Relaxed structures from a DFT study of the Cu vacancy on fcc Cu(210)

They can include metastable forms and reference structures, such as a clean host or a free molecule. Learned potentials proposed many of the starting structures, and made any amorphous part.

A slab (Cu179), relaxed in r2SCAN with the first 96 atoms held:
179
Lattice="10.727 -7.9954 0 10.727 7.9954 0 0 0 26" pbc="T T F"
Cu 8.939 -5.597 6.5
Cu 12.515 -5.597 6.5
Cu 3.576 -1.599 6.5
Cu 7.151 -1.599 6.5
Cu 10.727 -1.599 6.5
Cu 14.303 -1.599 6.5
Cu 17.878 -1.599 6.5
Cu 5.364 2.399 6.5
Cu 8.939 2.399 6.5
Cu 12.515 2.399 6.5
Cu 16.09 2.399 6.5
Cu 10.727 6.396 6.5
Cu 10.727 -7.196 7.3
Cu 5.364 -3.198 7.3
Cu 8.939 -3.198 7.3
Cu 12.515 -3.198 7.3
Cu 16.09 -3.198 7.3
Cu 3.576 0.8 7.3
Cu 7.151 0.8 7.3
Cu 10.727 0.8 7.3
Cu 14.303 0.8 7.3
Cu 17.878 0.8 7.3
Cu 8.939 4.797 7.3
Cu 12.515 4.797 7.3
Cu 7.151 -4.797 8.099
Cu 10.727 -4.797 8.099
Cu 14.303 -4.797 8.099
Cu 1.788 -0.799 8.099
Cu 5.364 -0.799 8.099
Cu 8.939 -0.799 8.099
Cu 12.515 -0.8 8.099
Cu 16.09 -0.8 8.099
Cu 19.666 -0.8 8.099
Cu 7.151 3.198 8.099
Cu 10.727 3.198 8.099
Cu 14.303 3.198 8.099
Cu 8.939 -6.396 8.899
Cu 12.515 -6.396 8.899
Cu 3.576 -2.399 8.899
Cu 7.151 -2.399 8.899
Cu 10.727 -2.399 8.899
Cu 14.303 -2.399 8.899
Cu 17.878 -2.399 8.899
Cu 5.364 1.599 8.899
Cu 8.939 1.599 8.899
Cu 12.515 1.599 8.899
Cu 16.09 1.599 8.899
Cu 10.727 5.597 8.899
Cu 5.364 -3.998 9.698
Cu 8.939 -3.998 9.698
Cu 12.515 -3.998 9.698
Cu 0 0 9.698
Cu 3.576 0 9.698
Cu 7.151 0 9.698
Cu 10.727 0 9.698
Cu 14.303 0 9.698
Cu 17.878 0 9.698
Cu 5.364 3.998 9.698
Cu 8.939 3.998 9.698
Cu 12.515 3.998 9.698
Cu 10.727 -5.597 10.498
Cu 5.364 -1.599 10.498
Cu 8.939 -1.599 10.498
Cu 12.515 -1.599 10.498
Cu 16.09 -1.599 10.498
Cu 3.576 2.399 10.498
Cu 7.151 2.399 10.498
Cu 10.727 2.399 10.498
Cu 14.303 2.399 10.498
Cu 17.878 2.399 10.498
Cu 8.939 6.396 10.498
Cu 12.515 6.396 10.498
Cu 7.151 -3.198 11.297
Cu 10.727 -3.198 11.297
Cu 14.303 -3.198 11.297
Cu 1.788 0.8 11.297
Cu 5.364 0.8 11.297
Cu 8.939 0.8 11.297
Cu 12.515 0.8 11.297
Cu 16.09 0.8 11.297
Cu 19.666 0.8 11.297
Cu 7.151 4.797 11.297
Cu 10.727 4.797 11.297
Cu 14.303 4.797 11.297
Cu 8.939 -4.797 12.097
Cu 12.515 -4.797 12.097
Cu 3.576 -0.799 12.097
Cu 7.151 -0.799 12.097
Cu 10.727 -0.799 12.097
Cu 14.303 -0.799 12.097
Cu 17.878 -0.799 12.097
Cu 5.364 3.198 12.097
Cu 8.939 3.198 12.097
Cu 12.515 3.198 12.097
Cu 16.09 3.198 12.097
Cu 10.727 7.196 12.097
Cu 10.726 -6.391 12.895
Cu 5.367 -2.394 12.896
Cu 8.94 -2.39 12.895
Cu 12.512 -2.391 12.893
Cu 16.09 -2.395 12.896
Cu 3.571 1.604 12.897
Cu 7.156 1.609 12.895
Cu 10.724 1.609 12.897
Cu 14.303 1.606 12.895
Cu 17.881 1.606 12.894
Cu 8.941 5.6 12.91
Cu 12.511 5.6 12.899
Cu 7.157 -3.993 13.698
Cu 10.726 -3.986 13.692
Cu 14.302 -3.988 13.697
Cu 1.783 0.009 13.695
Cu 5.365 0.011 13.695
Cu 8.94 0.013 13.694
Cu 12.512 0.014 13.696
Cu 16.089 0.011 13.692
Cu 19.67 0.011 13.697
Cu 7.159 4.011 13.705
Cu 10.72 4.011 13.704
Cu 14.301 4.008 13.698
Cu 8.95 -5.588 14.503
Cu 12.503 -5.579 14.489
Cu 3.577 -1.581 14.489
Cu 7.156 -1.579 14.491
Cu 10.727 -1.576 14.495
Cu 14.299 -1.578 14.488
Cu 17.877 -1.582 14.489
Cu 5.362 2.419 14.487
Cu 8.94 2.434 14.508
Cu 12.513 2.425 14.493
Cu 16.092 2.419 14.492
Cu 10.728 6.418 14.497
Cu 10.738 -7.19 15.331
Cu 5.366 -3.177 15.282
Cu 8.942 -3.176 15.281
Cu 12.513 -3.171 15.279
Cu 16.094 -3.174 15.285
Cu 3.573 0.821 15.28
Cu 7.151 0.829 15.28
Cu 10.73 0.831 15.284
Cu 14.298 0.829 15.283
Cu 17.873 0.824 15.281
Cu 12.513 4.826 15.289
Cu 8.935 4.797 15.36
Cu 7.152 -4.809 16.14
Cu 10.728 -4.812 16.131
Cu 14.299 -4.804 16.124
Cu 1.77 -0.787 16.133
Cu 5.373 -0.809 16.122
Cu 8.94 -0.823 16.138
Cu 12.515 -0.803 16.134
Cu 16.074 -0.795 16.121
Cu 19.7 -0.773 16.074
Cu 7.175 3.204 16.139
Cu 10.7 3.201 16.145
Cu 14.309 3.188 16.134
Cu 8.937 1.58 16.841
Cu 8.938 -6.395 16.873
Cu 12.525 -6.385 16.854
Cu 3.573 -2.378 16.881
Cu 7.152 -2.397 16.885
Cu 10.732 -2.394 16.886
Cu 14.298 -2.384 16.882
Cu 17.839 -2.395 16.877
Cu 5.379 1.616 16.876
Cu 12.504 1.619 16.885
Cu 16.104 1.6 16.889
Cu 10.742 5.603 16.857
Cu 3.6 0.03 17.541
Cu 5.36 -3.972 17.56
Cu 8.946 -3.974 17.557
Cu 12.516 -3.975 17.556
Cu 16.065 -3.982 17.552
Cu 7.151 0.019 17.555
Cu 10.727 0.024 17.558
Cu 14.296 0.037 17.559
Cu 17.889 -0.011 17.57
Cu 12.529 4.026 17.55
Cu 8.899 6.377 18.249

A slab (Cu179), relaxed in r2SCAN with the first 96 atoms held:
179
Lattice="10.727 -7.9954 0 10.727 7.9954 0 0 0 26" pbc="T T F"
Cu 8.939 -5.597 6.5
Cu 12.515 -5.597 6.5
Cu 3.576 -1.599 6.5
Cu 7.151 -1.599 6.5
Cu 10.727 -1.599 6.5
Cu 14.303 -1.599 6.5
Cu 17.878 -1.599 6.5
Cu 5.364 2.399 6.5
Cu 8.939 2.399 6.5
Cu 12.515 2.399 6.5
Cu 16.09 2.399 6.5
Cu 10.727 6.396 6.5
Cu 10.727 -7.196 7.3
Cu 5.364 -3.198 7.3
Cu 8.939 -3.198 7.3
Cu 12.515 -3.198 7.3
Cu 16.09 -3.198 7.3
Cu 3.576 0.8 7.3
Cu 7.151 0.8 7.3
Cu 10.727 0.8 7.3
Cu 14.303 0.8 7.3
Cu 17.878 0.8 7.3
Cu 8.939 4.797 7.3
Cu 12.515 4.797 7.3
Cu 7.151 -4.797 8.099
Cu 10.727 -4.797 8.099
Cu 14.303 -4.797 8.099
Cu 1.788 -0.799 8.099
Cu 5.364 -0.799 8.099
Cu 8.939 -0.799 8.099
Cu 12.515 -0.8 8.099
Cu 16.09 -0.8 8.099
Cu 19.666 -0.8 8.099
Cu 7.151 3.198 8.099
Cu 10.727 3.198 8.099
Cu 14.303 3.198 8.099
Cu 8.939 -6.396 8.899
Cu 12.515 -6.396 8.899
Cu 3.576 -2.399 8.899
Cu 7.151 -2.399 8.899
Cu 10.727 -2.399 8.899
Cu 14.303 -2.399 8.899
Cu 17.878 -2.399 8.899
Cu 5.364 1.599 8.899
Cu 8.939 1.599 8.899
Cu 12.515 1.599 8.899
Cu 16.09 1.599 8.899
Cu 10.727 5.597 8.899
Cu 5.364 -3.998 9.698
Cu 8.939 -3.998 9.698
Cu 12.515 -3.998 9.698
Cu 0 0 9.698
Cu 3.576 0 9.698
Cu 7.151 0 9.698
Cu 10.727 0 9.698
Cu 14.303 0 9.698
Cu 17.878 0 9.698
Cu 5.364 3.998 9.698
Cu 8.939 3.998 9.698
Cu 12.515 3.998 9.698
Cu 10.727 -5.597 10.498
Cu 5.364 -1.599 10.498
Cu 8.939 -1.599 10.498
Cu 12.515 -1.599 10.498
Cu 16.09 -1.599 10.498
Cu 3.576 2.399 10.498
Cu 7.151 2.399 10.498
Cu 10.727 2.399 10.498
Cu 14.303 2.399 10.498
Cu 17.878 2.399 10.498
Cu 8.939 6.396 10.498
Cu 12.515 6.396 10.498
Cu 7.151 -3.198 11.297
Cu 10.727 -3.198 11.297
Cu 14.303 -3.198 11.297
Cu 1.788 0.8 11.297
Cu 5.364 0.8 11.297
Cu 8.939 0.8 11.297
Cu 12.515 0.8 11.297
Cu 16.09 0.8 11.297
Cu 19.666 0.8 11.297
Cu 7.151 4.797 11.297
Cu 10.727 4.797 11.297
Cu 14.303 4.797 11.297
Cu 8.939 -4.797 12.097
Cu 12.515 -4.797 12.097
Cu 3.576 -0.799 12.097
Cu 7.151 -0.799 12.097
Cu 10.727 -0.799 12.097
Cu 14.303 -0.799 12.097
Cu 17.878 -0.799 12.097
Cu 5.364 3.198 12.097
Cu 8.939 3.198 12.097
Cu 12.515 3.198 12.097
Cu 16.09 3.198 12.097
Cu 10.727 7.196 12.097
Cu 10.727 -6.387 12.887
Cu 5.362 -2.394 12.9
Cu 8.939 -2.391 12.896
Cu 12.514 -2.393 12.896
Cu 16.093 -2.394 12.899
Cu 3.576 1.607 12.893
Cu 7.152 1.607 12.896
Cu 10.727 1.609 12.895
Cu 14.3 1.608 12.896
Cu 17.879 1.607 12.889
Cu 8.941 5.597 12.909
Cu 12.513 5.597 12.906
Cu 7.152 -3.989 13.698
Cu 10.725 -3.99 13.697
Cu 14.304 -3.986 13.696
Cu 1.788 0.011 13.689
Cu 5.364 0.009 13.697
Cu 8.94 0.013 13.694
Cu 12.514 0.012 13.694
Cu 16.088 0.012 13.693
Cu 19.668 0.009 13.691
Cu 7.157 4.009 13.704
Cu 10.727 4.011 13.704
Cu 14.295 4.011 13.7
Cu 8.94 -5.583 14.498
Cu 12.515 -5.576 14.49
Cu 3.566 -1.584 14.493
Cu 7.152 -1.577 14.494
Cu 10.727 -1.577 14.494
Cu 14.302 -1.578 14.492
Cu 17.878 -1.586 14.491
Cu 5.364 2.422 14.491
Cu 8.936 2.434 14.503
Cu 12.518 2.433 14.5
Cu 16.089 2.424 14.49
Cu 10.736 6.404 14.493
Cu 10.737 -7.166 15.274
Cu 5.362 -3.175 15.285
Cu 8.941 -3.177 15.283
Cu 12.513 -3.176 15.283
Cu 16.097 -3.174 15.289
Cu 3.578 0.826 15.279
Cu 7.15 0.832 15.283
Cu 10.727 0.831 15.279
Cu 14.303 0.834 15.282
Cu 17.866 0.831 15.276
Cu 8.94 4.787 15.362
Cu 12.509 4.791 15.358
Cu 7.159 -4.81 16.135
Cu 10.726 -4.812 16.142
Cu 14.297 -4.81 16.131
Cu 1.797 -0.805 16.121
Cu 5.369 -0.799 16.135
Cu 8.942 -0.817 16.133
Cu 12.516 -0.816 16.133
Cu 16.08 -0.796 16.125
Cu 19.658 -0.779 16.055
Cu 7.176 3.206 16.147
Cu 10.731 3.214 16.115
Cu 14.274 3.208 16.142
Cu 8.953 1.595 16.834
Cu 12.504 1.595 16.836
Cu 8.94 -6.388 16.899
Cu 12.507 -6.393 16.884
Cu 3.587 -2.383 16.857
Cu 7.155 -2.387 16.884
Cu 10.729 -2.396 16.886
Cu 14.301 -2.388 16.884
Cu 17.855 -2.389 16.894
Cu 5.372 1.615 16.883
Cu 16.085 1.617 16.883
Cu 10.732 5.62 16.858
Cu 5.378 -3.974 17.546
Cu 10.734 -7.985 17.576
Cu 8.939 -3.968 17.564
Cu 12.518 -3.976 17.562
Cu 16.07 -3.979 17.555
Cu 3.575 0.033 17.555
Cu 7.161 0.032 17.556
Cu 10.728 0.019 17.553
Cu 14.298 0.033 17.556
Cu 17.863 0.018 17.579
Cu 8.933 6.501 18.289

A slab (Cu179), relaxed in r2SCAN with the first 96 atoms held:
179
Lattice="10.727 -7.9954 0 10.727 7.9954 0 0 0 26" pbc="T T F"
Cu 8.939 -5.597 6.5
Cu 12.515 -5.597 6.5
Cu 3.576 -1.599 6.5
Cu 7.151 -1.599 6.5
Cu 10.727 -1.599 6.5
Cu 14.303 -1.599 6.5
Cu 17.878 -1.599 6.5
Cu 5.364 2.399 6.5
Cu 8.939 2.399 6.5
Cu 12.515 2.399 6.5
Cu 16.09 2.399 6.5
Cu 10.727 6.396 6.5
Cu 10.727 -7.196 7.3
Cu 5.364 -3.198 7.3
Cu 8.939 -3.198 7.3
Cu 12.515 -3.198 7.3
Cu 16.09 -3.198 7.3
Cu 3.576 0.8 7.3
Cu 7.151 0.8 7.3
Cu 10.727 0.8 7.3
Cu 14.303 0.8 7.3
Cu 17.878 0.8 7.3
Cu 8.939 4.797 7.3
Cu 12.515 4.797 7.3
Cu 7.151 -4.797 8.099
Cu 10.727 -4.797 8.099
Cu 14.303 -4.797 8.099
Cu 1.788 -0.799 8.099
Cu 5.364 -0.799 8.099
Cu 8.939 -0.799 8.099
Cu 12.515 -0.8 8.099
Cu 16.09 -0.8 8.099
Cu 19.666 -0.8 8.099
Cu 7.151 3.198 8.099
Cu 10.727 3.198 8.099
Cu 14.303 3.198 8.099
Cu 8.939 -6.396 8.899
Cu 12.515 -6.396 8.899
Cu 3.576 -2.399 8.899
Cu 7.151 -2.399 8.899
Cu 10.727 -2.399 8.899
Cu 14.303 -2.399 8.899
Cu 17.878 -2.399 8.899
Cu 5.364 1.599 8.899
Cu 8.939 1.599 8.899
Cu 12.515 1.599 8.899
Cu 16.09 1.599 8.899
Cu 10.727 5.597 8.899
Cu 5.364 -3.998 9.698
Cu 8.939 -3.998 9.698
Cu 12.515 -3.998 9.698
Cu 0 0 9.698
Cu 3.576 0 9.698
Cu 7.151 0 9.698
Cu 10.727 0 9.698
Cu 14.303 0 9.698
Cu 17.878 0 9.698
Cu 5.364 3.998 9.698
Cu 8.939 3.998 9.698
Cu 12.515 3.998 9.698
Cu 10.727 -5.597 10.498
Cu 5.364 -1.599 10.498
Cu 8.939 -1.599 10.498
Cu 12.515 -1.599 10.498
Cu 16.09 -1.599 10.498
Cu 3.576 2.399 10.498
Cu 7.151 2.399 10.498
Cu 10.727 2.399 10.498
Cu 14.303 2.399 10.498
Cu 17.878 2.399 10.498
Cu 8.939 6.396 10.498
Cu 12.515 6.396 10.498
Cu 7.151 -3.198 11.297
Cu 10.727 -3.198 11.297
Cu 14.303 -3.198 11.297
Cu 1.788 0.8 11.297
Cu 5.364 0.8 11.297
Cu 8.939 0.8 11.297
Cu 12.515 0.8 11.297
Cu 16.09 0.8 11.297
Cu 19.666 0.8 11.297
Cu 7.151 4.797 11.297
Cu 10.727 4.797 11.297
Cu 14.303 4.797 11.297
Cu 8.939 -4.797 12.097
Cu 12.515 -4.797 12.097
Cu 3.576 -0.799 12.097
Cu 7.151 -0.799 12.097
Cu 10.727 -0.799 12.097
Cu 14.303 -0.799 12.097
Cu 17.878 -0.799 12.097
Cu 5.364 3.198 12.097
Cu 8.939 3.198 12.097
Cu 12.515 3.198 12.097
Cu 16.09 3.198 12.097
Cu 10.727 7.196 12.097
Cu 10.727 -6.392 12.897
Cu 5.377 -2.394 12.895
Cu 8.94 -2.389 12.897
Cu 12.514 -2.389 12.897
Cu 16.077 -2.394 12.895
Cu 3.576 1.606 12.897
Cu 7.157 1.609 12.899
Cu 10.727 1.61 12.893
Cu 14.297 1.609 12.899
Cu 17.877 1.606 12.897
Cu 8.94 5.602 12.899
Cu 12.514 5.602 12.9
Cu 7.159 -3.992 13.702
Cu 10.727 -3.986 13.692
Cu 14.295 -3.992 13.702
Cu 1.788 0.002 13.69
Cu 5.378 0.019 13.698
Cu 8.945 0.021 13.695
Cu 12.509 0.021 13.695
Cu 16.075 0.019 13.698
Cu 19.666 0.002 13.69
Cu 7.135 4.002 13.687
Cu 10.727 4.014 13.702
Cu 14.319 4.002 13.687
Cu 8.947 -5.59 14.499
Cu 12.507 -5.589 14.499
Cu 3.613 -1.582 14.471
Cu 7.162 -1.57 14.497
Cu 10.727 -1.565 14.496
Cu 14.291 -1.57 14.497
Cu 17.84 -1.582 14.471
Cu 5.366 2.427 14.503
Cu 8.953 2.441 14.507
Cu 12.501 2.441 14.508
Cu 16.088 2.427 14.503
Cu 10.727 6.384 14.536
Cu 10.727 -7.215 15.295
Cu 5.382 -3.178 15.292
Cu 8.944 -3.173 15.286
Cu 12.51 -3.173 15.286
Cu 16.072 -3.178 15.292
Cu 3.59 0.832 15.281
Cu 17.864 0.832 15.281
Cu 7.169 0.851 15.291
Cu 10.727 0.871 15.293
Cu 14.284 0.851 15.291
Cu 8.89 4.794 15.258
Cu 12.564 4.794 15.258
Cu 7.182 -4.832 16.15
Cu 10.727 -4.815 16.114
Cu 14.272 -4.832 16.15
Cu 1.863 -0.811 16.061
Cu 5.392 -0.796 16.139
Cu 8.952 -0.797 16.131
Cu 12.502 -0.797 16.131
Cu 16.062 -0.796 16.139
Cu 19.59 -0.811 16.061
Cu 7.192 3.217 16.171
Cu 14.262 3.217 16.171
Cu 10.727 3.366 16.212
Cu 9.01 -6.452 16.897
Cu 12.444 -6.452 16.897
Cu 3.606 -2.39 16.877
Cu 7.177 -2.389 16.89
Cu 10.727 -2.396 16.887
Cu 14.277 -2.39 16.891
Cu 17.848 -2.39 16.877
Cu 5.378 1.614 16.889
Cu 8.985 1.638 16.859
Cu 12.469 1.638 16.859
Cu 16.076 1.614 16.889
Cu 9.54 5.313 17.468
Cu 11.914 5.313 17.468
Cu 10.727 7.577 17.481
Cu 5.399 -3.979 17.55
Cu 8.962 -4.003 17.56
Cu 12.492 -4.003 17.56
Cu 16.055 -3.979 17.55
Cu 3.583 0.024 17.557
Cu 7.185 0.048 17.558
Cu 10.727 0.021 17.564
Cu 14.269 0.048 17.558
Cu 17.871 0.024 17.558
